Relaxed structures: amorphous SiO2/HfO2 with an oxide layer of 75% Dy and 25% Mo

Each slab has the added oxide between SiO2 below and HfO2 above. Learned potentials melted, quenched and relaxed it. DFT then relaxed only its middle, for up to 12 steps.

A slab (Dy6Hf24Mo2O111Si24), relaxed in r2SCAN:
167
Lattice="10.5 0 0 0 10.5 0 0 0 30" pbc="T T F"
O 2.688 8.373 5.439
O 8.114 7.74 5.536
O 5.634 8.903 5.479
O 8.917 5.226 5.771
O 0.233 7.231 5.761
O 9.83 2.774 5.984
O 2.514 5.866 6.109
Si 4.132 8.754 6.141
O 7.098 3.295 6.188
Si 9.237 6.753 6.199
O 1.936 1.716 6.259
Si 1.753 7.309 6.286
Si 7.04 8.724 6.283
O 4.581 2.198 6.449
O 4.945 4.82 6.429
Si 8.638 3.799 6.484
O 7.721 10.191 6.502
O 3.812 10.216 6.749
Si 0.407 1.832 6.811
O 10.269 0.332 6.855
Si 5.612 3.394 6.853
Si 3.354 1.25 6.96
Si 3.883 5.871 7.004
O 4.424 7.41 7.029
Si 8.854 0.055 7.615
O 9.16 6.843 7.822
O 6.888 8.104 7.805
O 1.863 7.658 7.906
O 8.757 3.938 8.111
O 0.353 2.418 8.349
O 3.043 1.366 8.529
O 8.46 1.379 8.465
O 5.71 3.415 8.457
O 3.432 5.638 8.559
Si 8.254 7.881 8.676
O 9.001 9.326 8.659
Si 9.342 2.672 8.943
Si 2.546 6.866 9.184
O 1.291 6.049 9.826
O 3.304 7.95 10.025
Si 3.191 1.776 10.087
Si 5.392 3.653 10.066
O 3.815 3.285 10.232
O 8.132 7.398 10.193
O 9.278 2.784 10.541
O 5.799 5.172 10.497
O 4.102 0.654 10.706
Dy 4.809 9.203 10.68
O 1.798 1.869 10.952
O 6.092 2.583 11.126
O 9.539 0.268 11.441
Si 1.073 5.757 11.372
O 0.887 8.906 11.621
O 10.067 6.16 11.745
Si 8.694 7.021 11.697
Si 9.281 1.806 11.855
O 1.427 4.298 11.908
Si 5.986 6.022 11.927
O 5.617 7.608 11.921
O 2.25 6.6 12.112
Si 1.462 2.745 12.26
O 7.587 6.031 12.311
O 6.027 0.066 12.426
Si 2.056 8.168 12.444
Si 10.115 9.593 12.424
Si 6.356 1.664 12.459
O 8.967 8.411 12.505
O 3.407 8.991 12.587
O 7.941 1.903 12.712
O 10.488 2.338 12.815
O 5.136 5.186 12.982
O 2.426 2.539 13.562
O 0.139 10.214 13.802
O 5.659 2.21 13.88
O 1.293 7.862 13.925
Dy 5.135 9.16 13.855
Dy 3.873 4.23 14.233
O 6.217 7.478 14.732
Dy 1.542 0.954 14.91
O 3.649 10.239 15.098
O 3.17 6.179 15.222
Si 6.155 2.598 15.444
Mo 1.603 6.933 15.433
O 7.713 2.835 15.6
O 5.14 3.774 15.813
O 0.496 5.612 15.82
O 8.179 5.822 15.886
O 0.226 2.205 16.264
Mo 6.961 7.023 16.254
Dy 9.336 3.94 16.362
O 1.591 8.276 16.541
O 5.848 1.42 16.614
Hf 4.22 0.124 16.933
O 2.605 1.449 16.873
O 7.853 8.406 16.893
O 5.397 9.002 17.133
O 5.791 6.097 17.312
Hf 1.074 2.005 18.067
O 10.404 3.837 18.341
O 7.899 3.629 18.374
O 8.002 0.12 18.526
O 0.27 0.187 18.498
O 3.037 9.998 18.474
Hf 6.826 1.808 18.566
O 10.377 6.856 18.592
O 2.394 3.634 18.674
O 2.57 6.793 18.654
Dy 1.226 8.71 18.709
Hf 6.712 8.977 18.708
Hf 6.512 5.116 18.97
O 7.474 6.988 18.959
O 5.468 0.417 19.095
O 5.432 3.195 19.123
Hf 1.159 5.333 19.074
O 5.087 8.511 19.952
Hf 9.353 0.124 20.09
Hf 3.73 3.569 20.13
O 4.954 5.419 20.137
O 10.398 1.952 20.188
Hf 9.2 3.552 20.157
Hf 3.768 7.038 20.201
Hf 9.111 7.099 20.172
Hf 3.895 10.303 20.2
O 10.242 8.815 20.328
O 3.042 1.691 20.541
O 7.78 1.865 20.488
O 7.738 5.127 20.628
O 10.296 5.261 20.558
O 7.782 8.92 20.593
O 2.49 5.244 20.696
O 2.556 8.736 20.678
O 3.722 0.013 22.293
O 8.971 0.015 22.292
O 3.717 3.523 22.291
O 8.968 3.515 22.293
O 3.723 7.015 22.291
O 8.972 7.018 22.29
O 1.195 0.017 22.488
O 6.446 0.016 22.484
O 1.192 3.516 22.488
O 6.442 3.517 22.487
O 1.198 7.019 22.482
O 6.447 7.018 22.49
Hf 2.308 1.767 22.777
Hf 7.559 1.767 22.777
Hf 2.311 5.268 22.775
Hf 7.559 5.267 22.776
Hf 2.314 8.768 22.776
Hf 7.564 8.767 22.778
Hf 4.979 0.015 23.875
Hf 10.226 0.014 23.876
Hf 4.972 3.517 23.874
Hf 10.222 3.515 23.877
Hf 4.976 7.016 23.876
Hf 10.229 7.017 23.872
O 3.682 1.772 24.245
O 8.931 1.768 24.25
O 8.932 5.27 24.247
O 0.872 1.766 24.304
O 6.122 1.765 24.3
O 0.873 5.267 24.298
O 3.679 5.27 24.251
O 6.121 5.266 24.301
O 0.879 8.765 24.299
O 3.687 8.766 24.251
O 6.128 8.768 24.302
O 8.938 8.768 24.25

A slab (Dy6Hf24Mo2O111Si24), relaxed in r2SCAN:
167
Lattice="10.5 0 0 0 10.5 0 0 0 30" pbc="T T F"
O 8.064 9.692 5.435
O 6.904 7.275 5.676
O 8.141 2.042 5.876
O 1.685 6.778 5.946
O 1.143 9.414 5.94
O 9.667 7.594 5.95
O 4.306 6.373 6.072
Si 8.178 8.204 6.14
O 1.596 1.596 6.254
O 2.412 4.269 6.314
Si 8.206 0.493 6.43
Si 0.683 7.931 6.474
O 10.346 3.455 6.628
Si 2.838 5.842 6.599
Si 5.647 7.048 6.728
Si 0.858 0.258 6.822
O 9.749 0.4 6.944
Si 1.409 3.101 6.887
Si 8.802 3.103 6.953
O 8.108 4.556 7.128
O 6.993 0.261 7.524
O 5.395 8.51 7.458
O 7.948 8.412 7.761
O 6.148 6.028 7.877
O 0.767 7.976 8.104
O 2.857 6.079 8.194
Si 6.639 9.309 8.193
O 8.52 2.298 8.349
O 1.36 10.481 8.345
Si 7.375 5.182 8.445
O 1.627 2.932 8.474
O 8.509 5.992 9.208
Si 0.899 9.18 9.195
O 6.852 3.969 9.379
Si 2.857 6.996 9.597
O 2.416 8.575 9.687
O 6.194 9.492 9.725
Si 7.735 2.665 9.76
O 6.681 1.505 10.042
Si 1.608 2.702 10.047
O 4.373 6.777 10.185
O 10.381 9.392 10.375
O 0.684 1.506 10.637
O 3.136 2.343 10.555
O 1.768 6.388 10.634
O 8.376 8.179 10.558
O 0.886 4.009 10.658
Si 8.372 6.608 10.68
Si 6.396 0.151 10.836
O 8.543 2.898 11.18
O 6.894 6.207 11.297
Si 0.734 5.437 11.367
O 9.701 6.027 11.44
Si 5.296 6.57 11.492
Si 9.166 9.252 11.535
O 4.985 0.479 11.613
O 7.742 10.28 11.725
Si 3.675 1.435 11.808
Si 0.821 1.013 12.18
O 2.406 0.539 12.319
O 4.658 5.291 12.308
O 5.208 8.007 12.289
O 10.146 10.441 12.51
O 6.523 3.506 12.633
Si 8.084 3.078 12.775
O 4.063 2.582 12.948
O 1.153 5.227 12.926
O 8.99 8.38 12.971
Si 5.049 3.918 13.082
O 0.647 2.234 13.229
O 8.938 4.308 13.498
O 8.23 1.825 13.765
Si 5.441 8.397 13.845
Hf 0.346 3.948 14.104
Dy 8.463 10.22 14.094
O 6.286 9.706 14.332
O 6.28 7.1 14.402
Dy 8.531 6.755 14.465
O 3.973 8.644 14.548
O 4.901 4.134 14.674
O 2.638 0.69 15.221
O 0.907 8.992 15.308
O 1.828 3.64 15.548
Mo 2.554 9.454 15.535
O 0.131 5.441 15.65
O 2.622 6.655 15.697
Dy 3.776 2.548 15.757
O 8.38 8.576 15.85
O 7.761 5.446 15.983
Dy 5.519 5.79 16.029
Mo 1.838 5.375 16.501
Dy 6.178 9.588 16.703
O 4.78 0.926 16.967
O 3.565 4.602 17.082
O 5.181 7.707 17.112
O 2.899 9.285 17.208
O 6.105 4.115 17.332
Hf 8.048 4.39 17.666
Dy 9.24 8.173 17.868
O 8.518 2.451 17.997
O 1.277 5.951 18.127
O 7.925 9.992 18.191
O 0.615 2.154 18.514
O 8.726 6.141 18.474
O 0.174 9.679 18.58
Hf 9.57 0.931 18.838
O 5.85 2.371 18.908
Hf 4.792 4.219 18.918
O 6.018 6.045 18.886
O 5.403 9.553 18.883
Hf 4.477 0.929 18.987
O 3.36 2.783 19.139
Hf 4.609 7.579 19.053
O 3.584 5.742 19.637
O 2.799 8.081 19.769
O 8.066 4.281 19.912
O 2.775 0.483 19.97
O 8.284 8.094 20.023
Hf 1.649 2.392 20.114
Hf 1.699 6.127 20.183
Hf 7.466 6.258 20.211
Hf 1.432 9.483 20.172
Hf 7.031 9.66 20.191
Hf 7.133 2.576 20.34
O 8.261 0.864 20.388
O 0.913 4.292 20.613
O 0.339 0.798 20.697
O 0.471 7.683 20.706
O 5.813 7.811 20.714
O 5.677 0.754 20.759
O 5.634 4.114 20.777
O 1.681 2.522 22.351
O 6.937 2.519 22.359
O 1.686 6.018 22.351
O 6.937 6.012 22.356
O 1.681 9.515 22.351
O 6.931 9.521 22.358
O 4.407 2.518 22.545
O 9.658 6.022 22.548
O 9.651 9.518 22.543
O 9.658 2.522 22.555
O 4.41 6.018 22.553
O 4.405 9.521 22.553
Hf 0.267 0.768 22.831
Hf 5.522 0.77 22.842
Hf 0.272 4.272 22.837
Hf 5.524 4.267 22.839
Hf 0.271 7.772 22.833
Hf 5.52 7.769 22.839
Hf 2.934 2.518 23.935
Hf 8.185 2.519 23.946
Hf 2.934 6.017 23.939
Hf 8.187 6.018 23.941
Hf 2.931 9.518 23.938
Hf 8.185 9.518 23.94
O 1.635 0.768 24.304
O 6.888 0.772 24.319
O 1.636 4.273 24.314
O 6.888 4.268 24.317
O 1.638 7.77 24.308
O 6.89 7.768 24.309
O 4.076 0.773 24.363
O 9.33 0.764 24.359
O 4.078 4.264 24.358
O 9.332 4.273 24.364
O 4.079 7.768 24.364
O 9.332 7.771 24.361

A slab (Dy6Hf24Mo2O111Si24), relaxed in r2SCAN:
167
Lattice="10.5 0 0 0 10.5 0 0 0 30" pbc="T T F"
O 3.106 8.949 5.394
O 0.48 10.253 5.423
O 5.95 8.423 5.545
O 4.925 0.256 5.875
O 8.492 9.428 5.982
O 8.967 1.576 6.123
Si 4.584 9.181 6.072
Si 1.683 9.349 6.117
O 7.892 6.78 6.22
Si 9.61 0.079 6.302
Si 7.364 8.308 6.389
O 0.907 7.991 6.511
O 6.48 2.259 6.638
O 8.209 4.13 6.814
O 10.202 5.732 6.933
Si 8.014 2.541 7.046
Si 5.309 1.259 7.079
Si 8.597 5.654 7.164
O 3.987 2.076 7.447
O 2.145 10.183 7.429
Si 0.682 6.831 7.589
O 4.511 8.769 7.666
O 10.131 0.107 7.859
O 2.105 6.207 7.961
O 7.072 8.589 7.973
O 5.833 0.377 8.342
Si 1.116 0.447 8.422
O 1.533 2.036 8.407
O 8.243 2.182 8.617
Si 3.064 2.583 8.645
Si 5.747 9.278 8.611
O 3.358 4.165 8.713
O 8.265 6.064 8.714
O 0.012 7.313 8.994
Si 2.675 5.5 9.28
Si 9.171 6.855 9.803
O 3.682 1.841 9.957
O 1.072 10.489 10.041
O 3.637 6.524 10.08
O 5.522 8.903 10.126
Si 8.227 1.719 10.156
O 1.433 5.002 10.182
O 7.606 0.201 10.281
O 8.14 7.973 10.331
O 9.718 1.61 10.774
O 7.376 2.751 11.076
O 9.759 6.109 11.141
Si 8.014 9.367 11.096
Si 0.069 0.325 11.309
Si 3.919 1.666 11.543
Si 0.827 5.755 11.482
O 9.506 9.599 11.645
Si 3.403 6.859 11.681
Si 5.25 9.274 11.667
O 4.673 0.252 11.836
O 1.757 7.073 11.785
O 4.974 2.824 12.122
O 4.198 8.194 12.187
O 6.836 9.158 12.283
O 2.629 2.047 12.359
Si 6.564 2.879 12.476
O 3.871 5.605 12.504
O 0.966 4.708 12.685
O 0.543 0.523 12.853
O 6.759 4.287 13.261
Dy 3.025 3.892 13.369
O 6.927 1.662 13.46
O 9.646 2.555 13.853
Si 10.228 1.106 14.14
O 6.117 6.975 14.347
Dy 10.19 4.478 14.434
O 8.838 0.212 14.536
Dy 7.838 8.531 14.583
Mo 6.33 5.319 14.808
O 9.931 7.619 14.769
Si 7.442 1.128 14.91
O 8.325 5.589 14.868
O 1.763 5.96 14.884
O 4.63 4.666 15.026
O 1.819 8.892 15.096
O 6.462 10.372 15.309
O 2.124 3.263 15.351
O 0.608 1.09 15.5
O 3.228 0.759 15.591
Mo 1.061 7.474 15.606
Si 2.029 1.734 15.997
O 7.52 2.228 16.061
O 7.674 7.877 16.535
O 10.245 4.726 16.551
Dy 2.984 5.058 16.635
O 6.651 5.195 16.608
Hf 4.831 0.235 16.669
Hf 8.723 5.997 16.899
O 2.52 7.122 17.075
O 4.962 8.675 17.081
O 4.685 2.226 17.233
O 10.405 7.337 17.204
O 1.895 1.959 17.617
Dy 6.655 3.058 17.985
Hf 6.796 8.617 18.214
O 6.226 0.098 18.268
O 8.537 4.557 18.349
Dy 10.314 3.056 18.387
O 4.605 4.633 18.351
O 3.695 10.413 18.429
O 1.858 4.308 18.495
Hf 3.46 8.312 18.494
O 8.712 9.629 18.529
O 1.487 9.083 18.681
Hf 3.516 2.811 18.85
O 8.266 7.051 18.861
Hf 10.159 8.285 18.976
O 8.291 2.076 19.081
O 5.432 7.483 19.287
O 0.121 1.307 19.7
O 5.383 2.256 19.701
O 3.055 6.736 19.805
Hf 8.702 0.446 20.04
Hf 1.707 0.13 20.057
Hf 5.04 0.35 20.061
Hf 8.668 5.488 20.118
Hf 4.922 5.661 20.053
O 10.493 6.681 20.125
Hf 1.613 5.423 20.16
O 3.053 1.56 20.322
O 10.3 4.187 20.464
O 6.776 4.792 20.465
O 3.363 4.29 20.625
O 3.429 9.405 20.613
O 10.307 9.507 20.643
O 6.849 9.798 20.564
O 1.578 0.234 22.228
O 5.079 0.234 22.231
O 8.579 0.235 22.231
O 1.58 5.486 22.237
O 5.079 5.482 22.234
O 8.583 5.486 22.234
O 1.583 2.959 22.426
O 5.081 2.955 22.428
O 8.582 2.959 22.431
O 1.582 8.207 22.429
O 5.083 8.205 22.425
O 8.581 8.207 22.428
Hf 3.333 4.072 22.716
Hf 6.832 4.071 22.716
Hf 10.332 4.074 22.718
Hf 3.333 9.32 22.711
Hf 6.833 9.322 22.714
Hf 10.331 9.322 22.712
Hf 1.582 1.484 23.814
Hf 5.081 1.483 23.817
Hf 8.582 1.484 23.817
Hf 1.581 6.736 23.821
Hf 5.081 6.734 23.818
Hf 8.581 6.735 23.818
O 3.331 0.188 24.182
O 6.832 0.188 24.188
O 10.331 0.189 24.184
O 3.331 2.63 24.241
O 6.83 2.629 24.243
O 10.334 2.629 24.241
O 3.333 5.439 24.19
O 6.832 5.439 24.187
O 10.331 5.44 24.192
O 3.333 7.881 24.242
O 6.83 7.88 24.242
O 10.331 7.882 24.241

A slab (Dy6Hf24Mo2O111Si24), relaxed in r2SCAN:
167
Lattice="10.5 0 0 0 10.5 0 0 0 30" pbc="T T F"
O 5.563 3.87 5.492
O 8.309 4.967 5.506
O 2.836 3.386 5.726
O 0.028 6.51 5.766
O 0.514 9.245 5.881
O 0.252 3.848 5.989
O 1.137 1.319 6.184
Si 7.028 4.199 6.194
Si 9.777 5.136 6.228
O 6.629 0.207 6.386
O 9.182 0.542 6.405
O 7.637 2.713 6.402
Si 4.324 3.213 6.368
O 4.456 1.588 6.497
Si 1.472 2.885 6.463
O 4.326 9.26 6.545
Si 0.607 7.782 6.596
Si 0.201 0.11 6.717
Si 5.103 0.162 6.938
Si 7.81 1.194 6.902
O 2.194 7.564 6.914
O 6.644 5.121 7.489
Si 3.623 8.075 7.485
O 4.559 6.758 7.698
O 4.365 4.037 7.791
O 9.522 5.233 7.815
O 10.154 7.907 7.919
O 1.792 2.909 8.054
Si 5.218 5.362 8.257
O 0.399 10.289 8.338
O 5.194 0.178 8.546
O 7.838 1.337 8.504
O 3.38 8.829 8.91
Si 10.381 8.952 9.151
Si 9.608 5.252 9.445
O 10.166 1.843 9.487
Si 0.935 2.834 9.456
Si 8.84 0.945 9.728
Si 4.479 9.733 9.661
O 0.328 4.284 9.791
O 5.467 5.359 9.826
O 9.091 9.799 9.838
O 8.129 4.843 9.934
O 0.911 8.506 10.301
O 9.963 6.517 10.438
O 5.548 8.794 10.478
O 3.548 0.122 10.632
O 1.911 2.501 10.681
Si 6.788 5.171 10.755
O 8.183 1.574 11.093
O 5.641 1.281 11.261
Si 0.613 7.273 11.321
O 6.883 6.606 11.516
O 6.536 3.804 11.614
O 1.939 6.437 11.696
Si 6.869 2.2 11.78
Si 5.795 7.816 11.769
Si 4.254 0.77 11.918
O 4.42 7.075 12.133
Si 1.884 2.01 12.216
O 1.461 0.503 12.443
O 3.535 2.103 12.587
O 0.074 7.989 12.727
Si 3.109 6.489 12.88
O 6.386 8.724 13.005
O 4.249 10.098 13.039
O 1.115 3.019 13.207
O 6.71 2.021 13.373
O 3.376 5.093 13.667
O 9.029 3.334 13.927
Dy 1.752 9.523 13.944
O 2.635 7.509 14.041
Dy 4.902 3.444 14.233
O 8.525 7.137 14.164
Si 10.167 7.311 14.203
O 6.157 5.323 14.344
O 0.377 5.908 14.325
Si 0 2.837 14.359
Mo 5.748 9.88 14.39
O 10.088 1.281 14.787
O 4.872 0.955 14.986
Hf 7.974 1.998 15.023
O 7.329 10.453 15.075
Mo 7.474 6.071 15.227
O 0.042 8.417 15.372
O 5.108 8.779 15.486
O 2.036 0.269 15.624
Dy 2.048 5.623 15.593
O 0.597 3.511 15.747
O 6.436 2.959 15.831
O 3.443 3.259 15.914
O 8.504 4.901 15.933
Hf 3.49 1.37 16.359
O 6.85 7.044 16.548
Dy 0.13 0.775 16.9
O 8.873 2.357 16.918
O 2.317 7.447 16.927
O 0.134 5.973 17.062
Hf 10.151 4.086 17.471
Hf 0.145 7.899 17.614
O 2.046 1.676 17.903
O 4.743 1.675 18.004
Dy 6.791 3.111 17.979
O 8.934 9.943 17.952
O 1.352 9.697 18.137
Dy 7.087 8.548 18.215
O 1.663 4.328 18.306
O 4.945 4.362 18.324
O 4.895 9.434 18.282
O 8.433 4.537 18.39
Hf 3.068 8.427 18.485
Hf 3.317 3.144 18.728
O 8.995 7.365 18.673
O 10.296 1.635 19.179
O 1.166 7.484 19.308
O 6.938 1.512 19.44
O 3.588 6.817 19.498
O 6.603 6.893 19.518
Hf 5.108 0.434 19.702
Hf 8.728 0.444 19.743
Hf 1.53 0.529 19.786
Hf 5.153 5.611 19.875
Hf 1.645 5.691 19.865
Hf 8.402 5.822 19.857
O 3.336 1.723 20.143
O 10.306 4.92 20.242
O 3.189 9.688 20.223
O 6.882 9.667 20.215
O 3.304 4.439 20.361
O 6.827 4.468 20.371
O 10.363 9.874 20.401
O 1.569 0.434 21.947
O 5.074 0.432 21.946
O 8.572 0.436 21.947
O 1.578 5.684 21.96
O 5.077 5.683 21.96
O 8.579 5.689 21.966
O 5.076 3.157 22.149
O 1.577 8.405 22.144
O 5.075 8.402 22.145
O 1.573 3.158 22.151
O 8.575 3.161 22.155
O 8.576 8.407 22.152
Hf 3.325 4.272 22.44
Hf 6.825 4.275 22.445
Hf 10.326 4.275 22.448
Hf 3.326 9.521 22.427
Hf 6.825 9.52 22.43
Hf 10.327 9.523 22.428
Hf 1.572 1.682 23.535
Hf 5.074 1.682 23.534
Hf 8.572 1.683 23.536
Hf 1.579 6.938 23.542
Hf 5.076 6.936 23.543
Hf 8.578 6.939 23.549
O 3.324 0.39 23.898
O 6.822 0.388 23.903
O 10.321 0.388 23.904
O 3.329 5.641 23.915
O 6.826 5.641 23.921
O 10.334 5.642 23.924
O 3.323 2.83 23.964
O 6.822 2.83 23.968
O 10.323 2.829 23.969
O 3.327 8.086 23.963
O 6.824 8.084 23.964
O 10.33 8.085 23.962

A slab (Dy6Hf24Mo2O111Si24), relaxed in r2SCAN:
167
Lattice="10.5 0 0 0 10.5 0 0 0 30" pbc="T T F"
O 8.124 0.929 5.463
O 7.974 6.078 5.607
O 0.269 1.223 5.735
O 9.106 3.44 5.663
O 7.489 8.835 5.68
O 5.513 0.102 5.776
Si 9.298 1.867 6.101
Si 7.098 10.354 6.125
O 2.879 0.58 6.275
O 4.642 2.486 6.368
Si 8.251 4.642 6.385
O 5.643 7.14 6.4
Si 7.268 7.373 6.36
O 1.047 9.253 6.54
O 6.774 4.021 6.585
O 4.247 4.987 6.622
Si 1.318 0.357 6.655
Si 4.408 0.924 6.659
O 2.831 7.26 6.719
Si 4.265 6.544 7.042
Si 5.257 3.793 7.054
Si 1.547 7.996 7.446
O 7.22 0.104 7.737
O 9.171 1.807 7.721
O 0.276 7.023 7.728
O 9.016 5.047 7.775
O 8.074 7.434 7.794
O 4.71 0.629 8.249
O 1.049 0.831 8.192
Si 9.333 6.546 8.348
O 5.75 8.758 8.553
O 5.366 3.629 8.667
O 4.401 6.579 8.664
Si 6.03 10.327 8.79
Si 10.263 1.562 8.873
O 2.059 8.61 8.853
O 2.837 3.448 9.226
O 0.297 3.005 9.415
Si 5.245 7.584 9.551
Si 4.361 3.545 9.939
O 9.199 6.749 9.954
O 9.645 0.843 10.191
O 6.512 6.845 10.186
O 6.455 0.13 10.288
Si 1.658 3.071 10.268
Si 2.427 8.207 10.344
O 4.091 8.124 10.639
O 1.717 6.828 10.727
O 4.499 4.936 10.851
Si 7.939 7.14 10.903
O 1.925 1.619 10.971
O 4.661 2.393 11.006
O 1.688 4.215 11.396
O 7.821 8.67 11.399
O 2.039 9.391 11.363
Si 7.013 10.051 11.711
Si 9.504 1.22 11.807
Si 1.589 5.737 11.949
Si 1.784 0.397 12.024
O 9.492 2.763 12.191
O 8.028 6.194 12.219
O 8.096 0.574 12.303
Si 4.487 5.349 12.406
O 0.258 0.438 12.55
O 5.697 10.021 12.665
O 0.282 5.856 12.798
O 3.033 6.011 12.757
O 5.503 6.592 12.796
Dy 4.843 1.755 13.022
O 3.012 0.378 13.085
Dy 3.873 8.714 13.079
O 4.922 4.114 13.359
Si 7.005 6.43 13.496
Dy 9.53 4.309 13.628
O 1.671 8.11 14.061
O 7.29 4.974 14.22
O 6.486 2.543 14.341
O 1.026 3.452 14.298
O 7.38 7.661 14.379
Si 5.93 4.108 14.843
O 3.625 2.612 14.957
O 4.23 8.181 15.022
O 5.228 5.539 15.405
Mo 2.273 3.586 15.493
O 10.426 6.176 15.506
Mo 0.783 7.769 15.51
O 10.085 8.994 15.644
O 7.621 0.2 15.722
O 9.023 3.441 15.822
O 2.654 5.299 15.834
Hf 7.568 2.065 16.118
Dy 7.623 8.682 16.202
Hf 4.18 6.841 16.33
O 6.071 3.515 16.424
O 2.064 7.973 16.894
O 1.681 2.942 17.067
Dy 9.301 5.137 17.207
O 5.7 7.838 17.273
O 8.967 7.433 17.549
O 7.285 1.794 18.145
O 7.539 4.955 18.517
Dy 5.812 3.428 18.622
O 0.489 4.831 18.622
O 3.907 4.999 18.558
O 0.399 10.113 18.647
O 3.96 10.129 18.639
O 7.48 9.533 18.748
O 3.869 2.388 18.762
Hf 2.176 9.017 18.826
Hf 2.3 3.656 18.896
Hf 9.415 8.632 19.076
Hf 5.514 8.754 19.058
O 3.628 7.671 19.32
O 0.822 7.667 19.507
Hf 7.502 0.839 19.992
O 9.198 1.892 20.096
Hf 4.005 0.971 20.208
O 1.854 2.159 20.184
O 5.954 7.139 20.155
Hf 0.311 0.861 20.318
O 5.829 1.916 20.335
Hf 7.51 5.774 20.293
Hf 0.277 5.891 20.313
Hf 4.16 5.995 20.273
O 9.013 7.128 20.306
O 5.706 4.671 20.696
O 2.239 4.988 20.652
O 9.217 9.91 20.743
O 2.227 10.018 20.663
O 5.61 9.968 20.712
O 9.209 4.687 20.815
O 0.447 0.638 22.389
O 3.947 0.645 22.385
O 7.447 0.645 22.387
O 0.451 5.888 22.392
O 3.947 5.897 22.39
O 7.446 5.898 22.393
O 0.449 3.362 22.583
O 3.948 3.37 22.586
O 7.451 3.372 22.581
O 0.447 8.612 22.574
O 3.948 8.619 22.588
O 7.447 8.619 22.586
Hf 2.198 4.484 22.875
Hf 5.699 4.488 22.871
Hf 9.201 4.486 22.874
Hf 2.196 9.732 22.867
Hf 5.697 9.736 22.873
Hf 9.198 9.735 22.868
Hf 0.447 1.895 23.974
Hf 3.946 1.897 23.971
Hf 7.448 1.901 23.97
Hf 0.448 7.15 23.972
Hf 3.947 7.147 23.977
Hf 7.447 7.151 23.977
O 2.196 0.603 24.339
O 5.695 0.607 24.342
O 9.196 0.605 24.341
O 2.2 5.855 24.347
O 5.696 5.857 24.345
O 9.198 5.857 24.346
O 2.196 3.044 24.403
O 5.7 3.048 24.395
O 9.198 3.047 24.4
O 2.192 8.297 24.398
O 5.698 8.299 24.404
O 9.201 8.299 24.397
